Relaxed structures: Ir3Au on amorphous HfSiO4

The learned potential PET-MAD made the oxide and the electrode by melting and quenching. DFT then relaxed the atoms toward forces of 0.1 eV/Å.

A periodic stack of oxide and electrode (Au21Hf19Ir61O76Si19), relaxed in r2SCAN:
196
Lattice="10.5 0 0 0 10.5 0 0 0 28.2824" pbc="T T T"
Hf 8.343 5.624 0.116
O 1.365 9.554 0.236
O 9.837 2.492 0.369
O 6.92 4.33 0.545
O 4.255 8.061 0.464
Si 5.622 3.444 0.886
O 4.192 4.33 1.075
O 9.221 10.176 1.251
Hf 0.835 6.356 1.526
O 7.441 6.905 1.549
Hf 7.672 8.877 1.693
O 2.947 6.286 1.809
Si 1.609 9.6 1.838
O 5.885 9.574 1.879
Hf 9.72 1.518 2.011
O 9.637 5.38 1.952
Si 4.506 8.691 1.995
O 5.731 2.721 2.31
O 1.599 4.247 2.29
Si 3.152 4.748 2.338
O 0.684 8.329 2.316
O 3.138 9.505 2.307
O 1.008 0.495 2.48
O 7.971 1.558 2.852
O 4.814 7.599 3.125
Si 6.909 2.639 3.437
O 8.62 8.229 3.427
O 7.599 4.11 3.552
Hf 7.762 6.105 3.573
O 1.086 6.354 3.64
O 10.45 2.473 3.724
O 3.813 4.495 3.768
Hf 0.206 4.536 3.933
Hf 10.418 7.841 4.333
Hf 1.314 1.133 4.509
O 3.143 1.639 4.629
O 1.28 9.517 4.619
O 9.406 5.955 4.701
O 6.27 2.118 4.816
O 6.572 6.596 4.971
O 4.258 9.449 5.14
Hf 4.83 7.484 5.154
O 1.611 4.188 5.252
Si 3.171 4.686 5.31
O 3.372 6.244 5.622
Hf 4.624 1.934 5.849
O 0.706 0.639 6.346
O 4.03 3.74 6.292
O 10.477 8.352 6.31
Si 1.067 9.548 6.309
Si 4.039 9.552 6.757
O 2.444 9.257 7.11
O 4.462 0.533 7.234
O 4.93 8.251 7.151
Au 7.754 6.347 8.946
Au 7.885 1.087 9.244
Au 5.203 7.368 9.243
Au 10.282 7.368 9.175
Au 7.856 3.729 9.303
Au 1.083 4.881 9.308
Au 2.461 7.45 9.335
Au 3.938 4.852 9.387
Au 7.699 8.961 9.413
Au 5.334 2.4 9.548
Au 2.589 2.361 9.809
Au 10.344 2.442 9.754
Au 10.336 10.115 9.841
Au 3.846 8.778 11.545
Au 6.428 0.798 11.619
Ir 10.4 6.143 11.623
Ir 5.118 6.191 11.63
Ir 7.771 6.198 11.636
Ir 2.535 6.103 11.658
Au 6.455 3.71 11.783
Ir 1.167 8.669 11.845
Ir 1.202 0.993 11.946
Ir 3.805 0.999 11.94
Ir 6.481 8.558 11.855
Ir 9.062 8.562 11.896
Ir 9.081 0.993 11.95
Ir 3.818 3.715 11.976
Ir 1.193 3.769 11.98
Ir 9.092 3.755 11.976
Ir 2.506 10.127 13.783
Ir 5.126 10.121 13.83
Ir 7.765 10.113 13.811
Ir 10.392 10.117 13.788
Ir 2.513 2.272 13.895
Ir 5.125 2.274 13.894
Ir 7.766 2.273 13.872
Ir 10.383 2.279 13.882
Ir 10.388 4.898 13.939
Ir 2.501 7.486 13.857
Ir 5.137 7.483 13.891
Ir 7.766 7.479 13.898
Ir 10.393 7.479 13.855
Ir 2.505 4.882 13.961
Ir 5.13 4.896 13.956
Ir 7.78 4.889 13.955
Ir 1.191 8.804 15.742
Ir 3.829 8.816 15.743
Ir 1.196 0.913 15.823
Ir 6.444 0.914 15.791
Ir 9.075 0.916 15.83
Ir 1.196 6.224 15.848
Ir 3.836 6.202 15.827
Ir 6.448 8.811 15.76
Ir 9.06 8.799 15.782
Ir 3.828 0.927 15.852
Ir 1.196 3.566 15.92
Ir 3.827 3.583 15.941
Ir 6.455 3.573 15.901
Ir 6.451 6.215 15.86
Ir 9.06 6.217 15.874
Ir 9.075 3.584 15.951
Ir 7.799 2.151 17.725
Ir 10.399 2.17 17.726
Ir 7.791 9.929 17.738
Ir 10.391 9.939 17.742
Ir 2.474 9.951 17.728
Ir 5.133 9.954 17.697
Ir 2.481 2.208 17.763
Ir 5.137 2.235 17.758
Ir 2.55 4.972 17.8
Ir 10.394 4.984 17.786
Ir 5.122 5.109 17.85
Ir 7.748 5.138 17.85
Ir 3.78 7.508 18.045
Ir 1.192 7.591 18.049
Ir 9.063 7.606 18.138
Ir 6.387 7.5 18.158
Au 3.735 0.74 19.737
Au 6.471 3.508 19.702
Au 6.618 0.764 19.82
Au 1.195 5.666 20.013
Au 5.266 8.854 20.215
O 8.786 7.697 20.466
Hf 7.111 6.442 20.721
O 5.164 6.069 21.092
O 10.402 9.806 21.09
O 7.947 4.677 21.24
Si 9.493 8.574 21.625
O 1.652 1.807 21.97
O 9.26 2.455 22.13
Hf 10.456 0.899 22.234
O 4.215 1.03 22.24
O 3.622 3.639 22.206
O 2.01 6.214 22.312
Si 8.869 4.005 22.385
Hf 3.892 5.554 22.39
Si 3.101 2.164 22.536
O 10.222 4.896 22.542
O 7.168 7.185 22.618
O 10.301 7.578 22.629
O 8.447 9.397 22.634
Si 0.543 6.206 23.024
Si 7.291 8.542 23.454
O 5.899 9.396 23.507
O 8.029 4.076 23.785
Hf 5.186 0.622 23.946
O 6.765 1.708 23.891
O 0.321 0.111 23.986
O 4.824 5.937 24.094
O 3.136 1.997 24.212
O 0.718 6.114 24.63
Si 7.203 3.043 24.702
O 7.754 8.397 25.032
O 5.785 3.692 25.17
O 3.18 4.392 25.22
Si 4.744 4.924 25.335
Si 2.542 2.925 25.435
Si 0.782 10.091 25.42
O 0.947 2.983 25.467
O 2.375 10 25.614
O 4.879 0.61 25.966
O 8.15 2.631 25.951
O 0.189 8.604 25.968
O 5.523 8.455 26.423
Hf 0.712 6.587 26.497
Si 7.092 8.103 26.492
O 10.43 0.5 26.555
Hf 9.913 2.868 26.718
O 2.65 7.435 26.716
O 3.084 2.365 26.847
O 4.886 5.48 26.833
Hf 3.758 9.223 26.903
O 7.468 6.6 26.952
O 9.764 4.875 27.051
Si 4.344 1.442 27.278
O 7.873 8.984 27.714
Hf 9.97 9.398 27.776
O 5.438 2.387 27.973
O 1.668 5.57 28.027
Hf 3.596 6.244 28.076
O 3.865 0.225 28.201
O 10.113 7.293 28.229

A periodic stack of oxide and electrode (Au21Hf19Ir61O76Si19), relaxed in r2SCAN:
196
Lattice="10.5 0 0 0 10.5 0 0 0 27.1777" pbc="T T T"
O 4.224 3.645 0.19
Si 2.62 3.941 0.201
O 6.296 5.179 0.315
Si 5.351 6.519 0.288
O 2.386 8.16 0.312
Si 5.836 3.625 0.407
O 2.117 5.482 0.437
Si 1.78 9.648 0.37
O 9.607 6.127 0.728
O 6.196 7.811 0.668
O 5.427 0.07 0.862
Si 9.283 10.076 0.958
Si 2.617 6.818 1.243
O 2.66 0.143 1.347
O 0.386 9.715 1.27
O 4.192 6.488 1.439
O 2.12 3.132 1.536
O 8.4 8.959 1.644
O 6.449 2.977 1.731
O 9.475 3.45 1.734
O 9.289 0.938 1.846
Si 4.186 0.228 1.934
Hf 6.509 9.003 2.183
Hf 9.807 5.202 2.478
O 1.804 7.086 2.589
Hf 8.062 2.489 2.737
O 4.414 9.373 2.824
O 4.303 1.505 2.857
Hf 0.483 0.714 3.031
Si 2.161 3.509 3.109
O 7.074 0.347 3.204
O 1.08 4.674 3.374
O 1.797 2.065 3.835
O 8.334 4.368 3.765
O 6.267 7.889 3.825
O 3.56 3.847 3.85
O 9.965 6.601 4.06
O 9.602 1.674 4.206
O 0.528 9.739 4.176
O 3.819 6.652 4.371
O 6.856 2.436 4.63
Hf 1.666 6.638 4.579
Si 6.77 0.787 4.736
Hf 3.793 1.716 4.773
Hf 4.207 8.769 4.832
O 5.309 0.276 5.178
O 2.861 0.015 5.302
Si 6.536 7.288 5.33
O 6.254 5.663 5.451
Hf 4.074 4.998 5.557
Si 9.414 6.906 5.568
Hf 7.756 4.153 5.688
O 8.045 7.738 5.665
O 2.523 8.134 5.672
O 7.949 0.356 5.762
Si 9.238 1.369 5.789
O 2.173 5.246 5.882
O 4.343 3.035 6.131
O 0.19 7.717 6.127
Hf 1.19 9.565 6.085
O 5.454 8.095 6.206
O 9.11 5.487 6.279
O 10.475 0.639 6.49
O 8.895 2.754 6.5
Au 6.569 3.645 8.448
Au 5.389 0.228 8.453
Au 3.925 2.572 8.462
Au 4.463 5.409 8.506
Au 10.143 10.348 8.614
Au 2.517 10.391 8.561
Au 1.813 5.233 8.729
Au 9.619 5.79 8.806
Au 7.993 1.425 9.065
Au 3.738 8.046 9.103
Au 1.277 2.262 9.156
Au 0.987 8 9.285
Ir 6.925 6.125 9.418
Ir 6.484 8.564 9.505
Ir 8.843 8.16 10.111
Ir 8.364 4.144 10.544
Ir 5.893 1.771 10.722
Ir 3.335 1.321 10.873
Ir 3.148 4.025 10.94
Ir 0.522 4.184 10.903
Ir 9.867 1.943 11.098
Ir 5.843 4.439 11.241
Ir 5.145 6.981 11.191
Ir 4.947 9.704 11.189
Ir 10.288 10.019 11.186
Ir 7.605 10.229 11.22
Ir 2.461 6.675 11.293
Ir 2.293 9.441 11.381
Ir 10.302 6.563 11.492
Ir 7.7 6.397 11.9
Ir 7.657 2.53 12.423
Ir 1.717 2.454 12.547
Ir 4.446 2.778 12.812
Ir 8.972 8.567 12.853
Ir 9.323 4.668 12.953
Ir 4.033 5.432 12.98
Ir 6.373 8.382 13.013
Ir 6.119 0.574 13.202
Ir 1.433 5.027 13.238
Ir 3.726 8.06 13.203
Ir 3.532 0.298 13.285
Ir 1.063 7.836 13.308
Ir 0.933 10.487 13.374
Ir 9.833 2.16 13.641
Au 6.348 4.433 14.07
Ir 7.888 6.866 14.594
Ir 3.206 3.82 14.932
Ir 7.652 9.666 14.875
Ir 7.65 1.73 15.017
Ir 10.43 6.209 15.016
Ir 5.324 6.909 14.966
Ir 5.006 9.533 15.145
Ir 2.191 1.464 15.169
Ir 4.876 1.77 15.243
Ir 2.748 6.413 15.164
Ir 10.222 9.072 15.213
Ir 2.377 9.176 15.284
Ir 8.639 4.136 15.449
Ir 0.637 3.571 15.473
Ir 10.2 1.123 15.898
Ir 4.679 5.054 16.656
Ir 6.548 3.223 16.776
Ir 6.335 0.484 16.946
Ir 7.163 5.708 16.9
Ir 6.673 8.243 16.889
Ir 9.163 7.413 16.982
Ir 3.998 7.867 16.959
Ir 3.494 0.294 17.064
Ir 1.27 7.214 17.175
Ir 8.792 9.965 17.233
Ir 2.185 4.626 17.285
Ir 10.138 5.138 17.384
Ir 0.96 9.904 17.38
Ir 1.544 2.087 17.546
Au 9.233 2.707 17.997
Au 4.113 2.858 18.235
Au 3.601 6.123 19.025
Au 2.713 8.858 19.09
Au 7.608 0.858 19.2
Au 5.428 8.198 19.334
Au 8.197 8.447 19.285
Au 4.83 0.416 19.357
O 8.466 4.386 20.474
O 1.089 2.43 20.716
Hf 9.637 2.864 20.961
O 8.19 7.051 20.954
O 8.957 0.972 21.12
O 6.046 5.387 21.201
Si 7.636 5.488 21.271
O 2.85 4.362 21.436
Si 1.766 3.296 21.911
O 6.497 0.512 21.994
O 4.95 2.652 22.075
Si 7.996 0.993 22.439
Hf 4.657 4.589 22.376
O 0.281 3.886 22.508
Si 8.839 7.186 22.484
O 10.413 7.392 22.514
Si 5.252 1.256 22.785
O 8.155 2.628 22.762
O 8.287 5.648 22.813
O 3.933 0.387 23.044
O 2.227 2.596 23.343
O 8.008 8.266 23.341
O 3.578 5.763 23.639
O 8.598 0.243 23.698
O 1.112 9.734 23.693
O 5.575 7.475 23.831
O 5.944 4.476 23.972
Hf 1.154 7.624 24.082
O 6.088 1.601 24.2
Hf 2.402 0.711 24.336
Hf 7.308 3.359 24.528
Si 4.199 6.955 24.531
Si 6.91 8.052 24.548
Hf 0.527 3.642 24.611
O 3.035 8.07 24.564
O 0.29 1.629 24.74
O 0.623 5.764 24.866
Hf 10.022 10.276 24.947
O 9.088 4.182 25.292
O 6.479 9.431 25.291
O 10.24 8.129 25.405
O 7.64 6.971 25.521
O 3.882 0.744 25.707
Hf 5.732 0.601 26.007
Hf 9.41 6.237 25.992
O 4.59 6.543 26.048
O 1.899 3.426 26.05
O 1.439 10.308 26.147
O 6.489 2.674 26.382
O 8.928 10.43 26.628

A periodic stack of oxide and electrode (Au21Hf19Ir61O76Si19), relaxed in r2SCAN:
196
Lattice="10.5 0 0 0 10.5 0 0 0 27.0342" pbc="T T T"
Hf 4.668 3.207 0.04
Si 0.75 7.303 0.014
O 7.907 8.325 0.148
O 2.863 10.418 0.122
O 4.561 6.589 0.313
O 8.14 0.728 0.391
O 5.111 9.114 0.49
Si 4.317 10.489 0.827
O 3.06 4.454 0.903
O 0.608 8.649 0.942
Hf 1.172 0.257 1.195
O 7.966 6.125 1.377
O 1.03 6.259 1.405
Si 4.654 7.796 1.384
O 9.652 3.915 1.579
O 1.634 2.09 1.685
Hf 1.089 4.014 1.738
O 5.574 3.967 1.794
Si 8.305 0.841 2.016
O 3.239 8.112 2.073
O 4.283 0.333 2.37
O 5.832 7.554 2.421
O 9.903 0.601 2.459
Hf 7.949 4.232 2.489
Hf 7.678 8.085 2.542
O 7.544 10.019 2.55
O 7.769 2.243 2.591
Hf 1.304 7.709 2.79
O 1.597 9.795 3.082
Si 4.907 4.316 3.265
O 4.024 5.687 3.296
O 9.82 7.971 3.357
O 1.204 4.215 3.665
O 4.086 3.057 3.841
O 8.822 5.127 4.031
Hf 3.698 9.918 4.057
O 6.245 4.584 4.192
Hf 0.38 0.447 4.373
O 2.01 6.898 4.436
O 7.642 8.079 4.539
Si 3.617 6.648 4.593
O 4.226 8.139 4.68
O 10.461 2.255 4.89
Si 9.203 8.226 4.889
O 2.291 0.637 5.034
Si 0.865 3.587 5.119
O 4.848 0.472 5.168
O 9.819 9.632 5.398
Hf 3.809 2.109 5.54
Si 9.176 5.443 5.565
O 4.209 5.817 5.848
O 9.617 6.992 5.851
O 2.185 3.276 5.981
O 10.454 4.584 6.033
Hf 5.877 4.88 6.25
O 5.266 3.087 6.518
O 7.888 5.119 6.521
Au 10.194 0.537 8.101
Au 5.251 0.436 8.402
Au 2.493 3.467 8.376
Au 1.255 8.804 8.408
Au 2.568 0.692 8.549
Au 9.571 7.062 8.525
Au 10.44 4.423 8.666
Ir 7.756 4.989 8.699
Au 5.247 3.436 8.824
Au 5.019 6.227 8.812
Au 2.186 6.155 8.906
Ir 8.52 2.552 9.126
Ir 7.864 0.049 9.324
Ir 6.171 8.701 9.812
Ir 0.591 2.085 10.071
Au 3.421 8.337 10.083
Ir 6.473 1.859 10.641
Ir 7.011 6.376 10.663
Ir 0.469 7.526 10.736
Ir 8.582 8.519 10.656
Au 2.928 3.653 11.013
Ir 0.247 10.095 10.972
Ir 4.831 10.431 11.033
Ir 8.197 4.036 11.208
Ir 5.562 4.179 11.35
Ir 8.837 1.386 11.406
Ir 0.339 4.327 11.374
Ir 2.519 0.796 11.489
Ir 2.234 6.156 11.935
Ir 4.744 6.7 11.911
Ir 9.219 6.235 12.145
Ir 6.746 8.3 12.499
Ir 1.926 8.779 12.48
Ir 4.587 2.048 12.584
Ir 0.536 1.976 12.659
Ir 8.971 9.734 12.843
Ir 6.622 0.509 12.953
Ir 6.773 5.756 13.253
Ir 4.101 4.62 13.426
Ir 4.474 9.436 13.359
Ir 9.472 4.013 13.665
Ir 1.558 4.253 13.699
Ir 0.637 6.846 13.847
Ir 2.174 0.391 14.032
Au 6.714 3.136 13.978
Ir 8.903 1.476 14.099
Ir 3.32 7.154 14.148
Ir 8.62 7.58 14.315
Ir 0.265 9.298 14.613
Ir 3.337 2.527 14.788
Ir 5.846 7.781 14.936
Ir 7.586 9.862 15.1
Ir 5.244 0.618 15.271
Ir 0.648 2.348 15.29
Ir 8.119 5.304 15.523
Ir 5.535 5.158 15.586
Ir 3.369 9.281 15.725
Ir 0.254 5.044 15.813
Ir 2.872 4.886 15.866
Ir 8.815 2.933 16.242
Ir 1.447 7.441 16.277
Ir 9.622 0.403 16.431
Ir 5.035 2.786 16.645
Ir 9.398 7.195 16.701
Ir 1.66 0.367 16.757
Ir 4.061 7.005 16.766
Ir 7.045 1.178 16.98
Ir 6.761 6.863 17.22
Ir 2.41 2.724 17.25
Ir 5.41 9.128 17.363
Ir 6.962 4.179 17.531
Ir 7.916 9.132 17.536
Ir 0.132 9.096 17.905
Au 4.076 0.767 18.136
Ir 2.739 8.826 18.162
Au 0.156 3.779 18.254
Au 4.455 4.792 18.403
Au 1.97 5.855 18.471
Au 8.624 5.77 19.043
Au 8.809 0.523 19.208
Au 8.292 3.118 19.516
Au 9.036 8.285 19.864
O 1.189 2.346 20.467
O 3.823 3.211 20.549
O 2.153 8.429 20.481
Si 2.134 6.776 20.581
O 3.179 0.594 20.858
Si 2.709 2.121 20.946
O 6.434 2.94 21.45
O 0.887 6.229 21.51
O 3.525 6.604 21.49
O 8.932 1.854 21.815
Hf 2.661 9.597 22.055
Hf 0.278 2.048 22.203
Hf 4.769 3.434 22.267
O 6.937 10.229 22.389
O 0.76 0.101 22.465
O 2.599 2.377 22.642
O 4.542 9.167 22.597
Hf 7.212 1.64 22.715
Si 0.209 5.573 22.809
O 5.481 5.442 22.865
O 0.437 3.971 22.953
O 9.166 5.98 22.95
Si 3.981 6.128 22.955
O 3.232 4.696 23.138
Si 6.039 9.157 23.192
O 6.744 7.725 23.325
O 1.434 8.356 23.292
O 5.137 1.827 23.452
Hf 7.374 5.888 23.729
O 7.44 3.74 23.921
O 1.1 5.936 24.159
O 3.505 7.094 24.171
O 2.707 10.379 24.21
O 0.509 1.867 24.351
Hf 2.156 3.596 24.431
Hf 0.612 10.059 24.439
Si 1.89 7.337 24.524
O 7.444 1.387 24.822
O 5.898 9.745 24.784
O 9.182 9.732 24.817
Hf 4.296 0.688 24.883
Si 7.591 2.936 25.331
O 3.379 2.349 25.486
O 1.08 8.337 25.602
O 3.912 4.693 25.669
O 7.499 6.114 25.662
Si 0.017 2.336 25.874
O 9.075 3.028 25.941
Hf 7.67 10.012 25.973
O 1.043 3.546 26.205
O 6.446 3.417 26.337
O 2.126 6.528 26.299
O 0.252 0.846 26.501
O 9.859 6.649 26.527
O 5.075 1.135 26.935
Si 3.374 5.644 26.859
Si 8.294 6.739 26.922

A periodic stack of oxide and electrode (Au21Hf19Ir61O76Si19), relaxed in r2SCAN:
196
Lattice="10.5 0 0 0 10.5 0 0 0 27.7072" pbc="T T T"
O 9.029 3.24 0.041
O 3.626 9.702 0.02
Si 8.71 8.54 0.258
O 1.673 2.77 0.43
O 5.391 7.496 0.521
O 8.336 10.127 0.523
Hf 7.284 3.899 0.665
O 1.025 0.003 0.949
O 4.151 1.504 1.033
Hf 10.409 4.047 1.139
O 2.441 7.606 1.187
O 6.958 1.894 1.556
O 8.538 7.679 1.601
Si 7.433 0.312 1.659
Hf 4.563 8.7 1.795
Hf 2.004 1.39 1.879
O 5.548 4.128 2.002
O 8.581 4.779 1.95
O 6.017 10.082 1.976
O 0.467 5.92 2.304
O 0.241 2.459 2.495
Si 1.828 6.834 2.515
O 3.135 9.963 2.703
Hf 5.14 2.267 2.764
O 8.405 0.227 3.017
O 3.157 2.641 3.136
O 3.085 5.957 3.058
Hf 8.897 6.442 3.103
O 5.152 7.702 3.389
O 1.299 8.171 3.395
Hf 5.016 5.526 3.578
O 7 6.091 3.794
Si 2.134 9.491 3.91
O 1.395 0.522 4.014
Hf 9.97 1.789 4.247
O 8.484 8.228 4.203
O 4.726 1.152 4.449
Si 8.315 9.816 4.387
O 8.217 2.611 4.497
O 5.743 3.586 4.463
O 9.591 5.496 4.855
O 6.816 9.826 5.015
Hf 2.771 2.083 5.097
Hf 6.489 7.696 5.138
O 9.45 0.066 5.261
O 2.855 9.102 5.29
O 0.713 2.834 5.357
Si 6.99 3.121 5.44
O 4.86 6.306 5.492
O 1.837 6.474 5.632
O 2.958 3.884 5.794
Hf 5.278 0.292 6.22
Hf 1.106 4.813 6.22
Si 8.642 5.54 6.211
O 7.565 4.322 6.334
O 6.525 1.889 6.427
O 7.768 6.877 6.416
Hf 3.396 7.413 6.404
O 5.197 8.684 6.549
O 3.463 1.043 6.644
O 9.848 5.282 7.266
Au 9.489 0.266 7.561
Au 4.136 3.883 7.676
Au 1.376 9.393 7.763
Ir 6.993 0.996 8.495
Ir 6.066 8.861 8.514
Au 2.777 1.586 8.731
Ir 2.909 6.057 8.683
Au 9.115 2.898 8.842
Au 1.282 3.992 8.983
Au 8.969 8.42 9
Ir 3.497 8.472 9.336
Au 9.594 5.83 9.508
Ir 5.116 5.356 9.554
Ir 4.946 0.16 9.872
Ir 5.306 2.766 9.894
Ir 1.118 7.667 9.878
Ir 9.553 0.589 10.135
Ir 6.727 7.162 10.313
Ir 1.762 10.125 10.362
Ir 7.246 9.821 10.591
Au 7.425 4.547 10.669
Ir 1.009 2.094 10.777
Ir 7.427 1.886 10.951
Ir 2.029 5.707 11.281
Ir 4.333 6.983 11.384
Ir 3.462 1.616 11.463
Ir 10.142 9.189 11.617
Ir 4.194 4.331 11.667
Au 10.079 4.358 11.764
Ir 8.729 7.057 11.853
Ir 3.857 9.509 11.942
Ir 1.77 7.933 12.45
Ir 5.847 0.65 12.545
Ir 6.204 8.452 12.549
Au 9.706 1.657 12.709
Ir 2.042 3.446 12.737
Ir 1.628 0.104 12.886
Au 6.387 5.789 13.142
Au 7.465 3.268 13.248
Au 8.217 9.92 13.507
Ir 4.325 2.466 13.757
Ir 1.329 5.751 13.826
Ir 8.969 5.652 13.935
Ir 4.022 7.662 13.878
Ir 10.05 7.959 14.073
Ir 3.856 5.002 14.191
Ir 3.922 10.438 14.486
Ir 10.428 3.667 14.62
Ir 1.884 1.865 14.778
Ir 1.911 8.823 14.944
Ir 6.072 8.981 15.106
Ir 0.02 10.497 15.092
Ir 6.143 1.162 15.17
Ir 8.581 1.712 15.178
Ir 5.903 3.892 15.349
Ir 5.416 6.502 15.728
Ir 7.988 7.159 15.752
Ir 2.759 6.591 15.903
Ir 10.489 6.166 16.034
Ir 1.989 4.098 16.165
Ir 4.019 2.141 16.426
Ir 8.229 9.786 16.386
Ir 8.53 3.877 16.489
Ir 0.161 2.182 16.745
Ir 3.994 8.78 16.747
Ir 2.174 0.197 16.782
Ir 4.31 4.664 17.264
Ir 1.27 8.21 17.378
Ir 6.918 5.5 17.534
Ir 6.281 2.902 17.601
Ir 6.415 8.185 17.636
Ir 8.362 1.527 17.771
Ir 9.306 7.841 17.8
Ir 10.316 10.245 17.94
Au 5.554 0.317 17.953
Au 9.966 5.197 18.386
Au 2.502 2.964 18.609
Au 2.184 5.811 18.561
Ir 7.932 9.769 18.922
Au 4.965 6.484 19.146
Au 3.09 8.373 19.348
Au 2.116 0.389 19.413
O 0.089 4.574 20.723
O 7.36 9.469 20.97
O 2.591 3.229 21.122
O 8.083 3.968 21.069
O 8.46 6.583 21.097
Si 9.155 5.137 21.354
O 5.093 0.522 21.556
O 5.618 3.363 21.742
Si 1.373 4.163 21.686
Si 6.649 0.165 21.847
O 7.538 1.511 21.812
Hf 4.124 2.209 22.107
Si 7.188 3.077 22.059
O 1.954 5.56 22.259
Hf 7.555 7.862 22.312
O 0.782 3.279 22.938
O 9.542 5.175 22.906
O 5.892 7.052 22.991
O 1.84 8.099 23.005
O 6.868 9.883 23.318
O 2.204 1.139 23.392
Si 1.972 6.573 23.51
O 7.565 3.423 23.606
O 3.297 3.344 23.797
O 8.847 7.539 23.765
O 5.265 1.75 23.92
Si 1.81 2.624 23.977
Hf 2.34 9.707 24.003
Si 9.56 6.134 24.186
O 3.472 6.405 24.197
Si 5.094 6.499 24.289
O 4.212 9.453 24.346
O 5.719 4.952 24.545
O 0.674 6.28 24.515
Hf 5.669 0.058 24.849
Si 7.266 4.293 24.932
O 8.499 5.324 25.189
Hf 4.634 3.181 25.384
O 1.332 2.813 25.495
O 5.557 7.263 25.624
O 1.622 9.483 25.705
O 3.95 1.398 26.095
O 6.647 3.278 26.083
O 3.367 4.126 26.526
O 5.914 0.16 26.843
Si 1.829 3.703 26.801
O 7.641 8.02 26.854
Si 6.358 7.049 27.044
O 0.824 4.874 27.24
O 6.801 5.528 27.334
Si 4.434 0.563 27.422
O 10.201 8.34 27.42
Hf 1.536 8.98 27.626
